Relaxed structures: Pm-3m SrTiO3(100) on P42/nmc ZrO2(001)

4 cells of SrTiO3(100) on 5 of ZrO2(001), with [001] along [120]; the film is strained by +3.0% and +3.0% in the plane and −1.5% along its normal. The learned potential PET-MAD placed the film on the substrate, for up to three pairs of terminations. DFT then relaxed up to 6 Å on each side of the interface, with the rest of the substrate held and the rest of the film rigid, and the same atoms of each slab alone.

The strained slab of Pm-3m SrTiO3(100) alone (60 O, 20 Sr and 20 Ti atoms), relaxed in r2SCAN+rVV10:
100
Lattice="3.5958 7.1917 0 -7.1917 3.5958 0 0 0 30.24" pbc="T T F"
O -2.04 3.177 6.511
O 0.681 4.005 6.511
O -5.635 4.974 6.51
O -2.915 5.803 6.511
O -0.241 6.772 6.51
O 2.479 7.601 6.511
O -3.837 8.57 6.511
O -1.117 9.399 6.511
Ti -1.354 4.864 6.579
Ti -4.949 6.662 6.579
Ti 0.444 8.46 6.579
Ti -3.152 10.258 6.579
Sr -0.404 2.186 8.269
Sr -3.999 3.984 8.27
Sr 1.394 5.782 8.27
Sr -2.201 7.58 8.27
O -1.138 4.935 8.391
O -4.734 6.733 8.391
O 0.659 8.531 8.391
O -2.936 10.329 8.391
O -2.073 3.149 10.316
O 0.637 4.005 10.316
O -5.669 4.947 10.316
Ti -1.348 4.866 10.327
O -2.958 5.804 10.316
Ti -4.944 6.664 10.327
O -0.275 6.745 10.316
O 2.436 7.601 10.316
O -3.871 8.543 10.316
Ti 0.45 8.462 10.327
O -1.16 9.399 10.316
Ti -3.146 10.26 10.327
Sr -0.308 2.216 12.228
Sr -3.904 4.013 12.228
O -1.207 4.912 12.228
Sr 1.49 5.811 12.228
O -4.803 6.71 12.228
Sr -2.106 7.609 12.228
O 0.591 8.508 12.228
O -3.005 10.306 12.228
O -2.106 3.115 14.151
O 0.591 4.013 14.151
O -5.702 4.912 14.151
Ti -1.207 4.912 14.151
O -3.005 5.811 14.151
Ti -4.803 6.71 14.151
O -0.308 6.71 14.151
O 2.389 7.609 14.151
O -3.904 8.508 14.151
Ti 0.591 8.508 14.151
O -1.207 9.407 14.151
Ti -3.005 10.306 14.151
Sr -0.308 2.216 16.074
Sr -3.904 4.013 16.074
O -1.207 4.912 16.074
Sr 1.49 5.811 16.074
O -4.803 6.71 16.074
Sr -2.106 7.609 16.074
O 0.591 8.508 16.074
O -3.005 10.306 16.074
O -2.106 3.115 17.996
O 0.591 4.013 17.996
O -5.702 4.912 17.996
Ti -1.207 4.912 17.996
O -3.005 5.811 17.996
Ti -4.803 6.71 17.996
O -0.308 6.71 17.996
O 2.389 7.609 17.996
O -3.904 8.508 17.996
Ti 0.591 8.508 17.996
O -1.207 9.407 17.996
Ti -3.005 10.306 17.996
Sr -0.26 2.237 19.832
Sr -3.856 4.035 19.832
Sr 1.538 5.833 19.832
Sr -2.058 7.631 19.832
O -1.242 4.897 19.897
O -4.838 6.695 19.897
O 0.555 8.493 19.897
O -3.04 10.291 19.897
O -2.104 3.094 21.828
O 0.586 4.044 21.827
O -5.7 4.891 21.828
O -3.009 5.842 21.827
O -0.306 6.689 21.828
O 2.384 7.64 21.827
O -3.902 8.487 21.828
O -1.212 9.438 21.827
Ti -1.09 4.969 21.88
Ti -4.686 6.767 21.88
Ti 0.707 8.565 21.88
Ti -2.888 10.363 21.88
Sr -0.187 2.291 23.491
Sr -3.782 4.089 23.491
Sr 1.611 5.887 23.491
Sr -1.984 7.685 23.491
O -1.278 4.871 23.735
O -4.874 6.669 23.735
O 0.519 8.467 23.735
O -3.076 10.265 23.735

The interface (130 O, 20 Sr, 20 Ti and 35 Zr atoms), relaxed in r2SCAN+rVV10:
205
Lattice="3.5958 7.1917 0 -7.1917 3.5958 0 0 0 50.4" pbc="T T F"
O -5.412 3.603 6.747
O -1.817 3.603 6.747
O 1.779 3.603 6.747
O -1.817 7.199 6.747
O 1.779 7.199 6.747
Zr -1.815 1.804 7.694
Zr -5.41 5.4 7.694
Zr -1.815 5.4 7.694
Zr 1.781 5.4 7.694
Zr -1.815 8.995 7.694
O -3.612 1.808 8.632
O -0.016 1.808 8.632
O -3.612 5.404 8.632
O -0.016 5.404 8.632
O -3.612 9 8.632
O -5.41 3.605 9.364
O -1.815 3.605 9.364
O 1.781 3.605 9.364
O -1.815 7.201 9.364
O 1.781 7.201 9.364
Zr -3.615 3.597 10.334
Zr -0.019 3.597 10.334
Zr -3.615 7.193 10.334
Zr -0.019 7.193 10.334
Zr 3.577 7.193 10.334
O -0.006 1.799 11.339
O -3.602 5.395 11.339
O -0.006 5.395 11.339
O -3.602 8.991 11.339
O -0.006 8.991 11.339
O -5.395 3.596 11.944
O -1.799 3.596 11.944
O 1.796 3.596 11.944
O -1.8 7.192 11.944
O 1.796 7.192 11.944
Zr -1.798 1.798 12.953
Zr -5.394 5.394 12.953
Zr -1.798 5.394 12.953
Zr 1.798 5.394 12.953
Zr -1.798 8.99 12.953
O -3.596 1.798 13.994
O 0 1.798 13.994
O -3.596 5.394 13.994
O 0 5.394 13.994
O -3.596 8.99 13.994
O -5.394 3.596 14.513
O -1.798 3.596 14.513
O 1.798 3.596 14.513
O -1.798 7.192 14.513
O 1.798 7.192 14.513
Zr 0 0 15.554
Zr -3.596 3.596 15.554
Zr 0 3.596 15.554
Zr -3.596 7.192 15.554
Zr 0 7.192 15.554
O -3.596 1.798 16.595
O 0 1.798 16.595
O -3.596 5.394 16.595
O 0 5.394 16.595
O -3.596 8.99 16.595
O -5.394 3.596 17.113
O -1.798 3.596 17.113
O 1.798 3.596 17.113
O -1.798 7.192 17.113
O 1.798 7.192 17.113
Zr -1.798 1.798 18.155
Zr -5.394 5.394 18.155
Zr -1.798 5.394 18.155
Zr 1.798 5.394 18.155
Zr -1.798 8.99 18.155
O -3.598 5.488 19.13
O -3.609 8.997 19.148
O -3.574 1.833 19.158
O -0.004 1.783 19.192
O -0.002 5.444 19.183
O -5.354 3.596 19.688
O -1.814 7.242 19.692
O -1.782 3.623 19.828
O 1.741 3.63 19.842
O 1.789 7.203 19.917
Zr -7.1 3.629 20.733
Zr -0.085 7.12 20.749
Zr -3.59 7.268 20.74
Zr -3.597 3.448 20.802
Zr -0.012 3.587 20.887
O -3.683 5.383 21.674
O -0.166 8.863 21.699
O -3.601 9.065 21.681
O 0.024 1.774 21.839
O -0.194 5.395 21.833
O -5.369 3.572 22.316
O -1.992 7.175 22.338
O -1.972 3.406 22.609
O 1.678 3.751 22.703
Zr -2.017 5.34 23.215
Zr -5.35 5.402 23.227
Zr -1.908 8.973 23.27
O 1.659 7.184 23.431
Zr -1.688 1.85 24.075
Zr 1.506 5.344 24.108
O -3.675 5.407 24.408
O -3.573 8.989 24.38
O -0.251 8.96 24.367
O 0.435 1.729 24.581
O -0.608 5.143 24.557
O -1.653 2.038 26.081
O 1.434 5.322 26.169
O -4.619 3.632 26.585
Sr -2.061 4.575 26.563
Sr -5.309 6.215 26.553
O -2.687 7.255 26.572
Sr -0.235 8.159 26.628
Sr -3.5 9.898 26.612
O -0.028 3.669 28.098
O -6.485 4.643 28.227
O -0.834 6.248 28.239
Ti -1.018 1.771 28.334
Ti 0.799 5.344 28.272
Ti -2.855 7.245 28.345
O 1.742 7.298 28.252
Ti -4.501 3.577 28.363
O -3.67 5.455 28.439
O -2.781 2.796 28.502
O -4.517 8.123 28.49
O -1.851 9.044 28.501
O -0.932 1.871 30.214
O 0.814 5.414 30.208
O -4.694 3.732 30.322
Sr -1.889 4.572 30.312
Sr -5.46 6.289 30.303
O -2.629 7.167 30.318
Sr -0.116 8.081 30.304
Sr -3.634 9.909 30.313
Ti -0.968 1.837 32.181
O -2.766 2.736 32.181
Ti -4.564 3.635 32.181
O -0.069 3.635 32.181
O -6.361 4.534 32.181
O -3.665 5.433 32.181
Ti 0.83 5.433 32.181
O -0.968 6.332 32.181
Ti -2.766 7.231 32.181
O 1.729 7.231 32.181
O -4.564 8.13 32.181
O -1.867 9.029 32.181
O -0.968 1.837 34.104
O -4.564 3.635 34.104
Sr -1.867 4.534 34.104
O 0.83 5.433 34.104
Sr -5.463 6.332 34.104
O -2.766 7.231 34.104
Sr -0.069 8.13 34.104
Sr -3.665 9.928 34.104
Ti -0.968 1.837 36.026
O -2.766 2.736 36.026
Ti -4.564 3.635 36.026
O -0.069 3.635 36.026
O -6.361 4.534 36.026
O -3.665 5.433 36.026
Ti 0.83 5.433 36.026
O -0.968 6.332 36.026
Ti -2.766 7.231 36.026
O 1.729 7.231 36.026
O -4.564 8.13 36.026
O -1.867 9.029 36.026
O -0.968 1.837 37.949
O -4.564 3.635 37.949
Sr -1.867 4.534 37.949
O 0.83 5.433 37.949
Sr -5.463 6.332 37.949
O -2.766 7.231 37.949
Sr -0.069 8.13 37.949
Sr -3.665 9.928 37.949
Ti -1.111 1.788 39.845
Ti -4.707 3.586 39.845
Ti 0.686 5.384 39.845
Ti -2.909 7.182 39.845
O -2.715 2.729 39.86
O -0.031 3.671 39.86
O -6.311 4.527 39.86
O -3.626 5.469 39.86
O -0.917 6.324 39.86
O 1.767 7.267 39.86
O -4.513 8.122 39.86
O -1.828 9.065 39.86
O -0.901 1.859 41.782
O -4.497 3.657 41.782
O 0.896 5.455 41.782
O -2.7 7.253 41.782
Sr -1.971 4.497 41.904
Sr -5.567 6.295 41.904
Sr -0.173 8.093 41.904
Sr -3.769 9.891 41.904
Ti -1.117 1.788 43.593
Ti -4.713 3.586 43.593
Ti 0.681 5.384 43.593
Ti -2.915 7.182 43.593
O -2.679 2.724 43.67
O -0.005 3.692 43.672
O -6.275 4.522 43.67
O -3.601 5.49 43.672
O -0.881 6.32 43.67
O 1.793 7.288 43.672
O -4.477 8.118 43.67
O -1.803 9.086 43.672

The strained slab of Pm-3m SrTiO3(100) alone (60 O, 20 Sr and 20 Ti atoms), relaxed in r2SCAN+rVV10:
100
Lattice="3.5958 7.1917 0 -7.1917 3.5958 0 0 0 30.24" pbc="T T F"
O -0.892 1.838 6.499
O -4.509 3.688 6.499
O 0.886 5.485 6.499
O -2.69 7.233 6.499
Sr -1.999 4.523 6.748
Sr -5.587 6.291 6.748
Sr -0.193 8.089 6.748
Sr -3.798 9.916 6.748
Ti -1.088 1.812 8.361
O -2.767 2.72 8.4
Ti -4.684 3.608 8.361
O -0.089 3.666 8.401
O -6.36 4.518 8.425
Ti 0.71 5.406 8.361
O -3.682 5.465 8.423
O -0.966 6.316 8.425
Ti -2.886 7.206 8.361
O 1.712 7.262 8.423
O -4.565 8.113 8.4
O -1.886 9.059 8.402
O -0.944 1.862 10.337
O -4.533 3.644 10.338
O 0.861 5.442 10.337
O -2.742 7.255 10.337
Sr -1.917 4.528 10.404
Sr -5.512 6.326 10.404
Sr -0.118 8.124 10.404
Sr -3.714 9.921 10.404
Ti -0.972 1.844 12.245
O -2.77 2.743 12.245
Ti -4.568 3.642 12.245
O -0.073 3.642 12.245
O -6.366 4.541 12.245
O -3.669 5.44 12.245
Ti 0.826 5.44 12.245
O -0.972 6.339 12.245
Ti -2.77 7.238 12.245
O 1.725 7.238 12.245
O -4.568 8.137 12.245
O -1.871 9.036 12.245
O -0.972 1.844 14.167
O -4.568 3.642 14.167
Sr -1.871 4.541 14.167
O 0.826 5.44 14.167
Sr -5.467 6.339 14.167
O -2.77 7.238 14.167
Sr -0.073 8.137 14.167
Sr -3.669 9.935 14.167
Ti -0.972 1.844 16.09
O -2.77 2.743 16.09
Ti -4.568 3.642 16.09
O -0.073 3.642 16.09
O -6.366 4.541 16.09
O -3.669 5.44 16.09
Ti 0.826 5.44 16.09
O -0.972 6.339 16.09
Ti -2.77 7.238 16.09
O 1.725 7.238 16.09
O -4.568 8.137 16.09
O -1.871 9.036 16.09
O -0.972 1.844 18.013
O -4.568 3.642 18.013
Sr -1.871 4.541 18.013
O 0.826 5.44 18.013
Sr -5.467 6.339 18.013
O -2.77 7.238 18.013
Sr -0.073 8.137 18.013
Sr -3.669 9.935 18.013
Ti -1.116 1.795 19.909
O -2.719 2.736 19.923
Ti -4.712 3.593 19.909
O -0.035 3.679 19.924
O -6.315 4.534 19.923
Ti 0.682 5.391 19.909
O -3.631 5.477 19.924
O -0.921 6.332 19.923
Ti -2.914 7.189 19.909
O 1.763 7.275 19.924
O -4.517 8.13 19.923
O -1.833 9.073 19.924
O -0.906 1.866 21.846
O -4.502 3.664 21.846
O 0.892 5.462 21.846
O -2.704 7.26 21.846
Sr -1.976 4.504 21.968
Sr -5.572 6.302 21.968
Sr -0.178 8.1 21.968
Sr -3.774 9.898 21.968
Ti -1.121 1.796 23.657
O -2.683 2.731 23.734
Ti -4.717 3.594 23.657
O -0.01 3.7 23.735
O -6.279 4.529 23.734
Ti 0.677 5.392 23.657
O -3.605 5.497 23.735
O -0.885 6.327 23.734
Ti -2.919 7.189 23.657
O 1.788 7.295 23.735
O -4.481 8.125 23.734
O -1.808 9.093 23.735
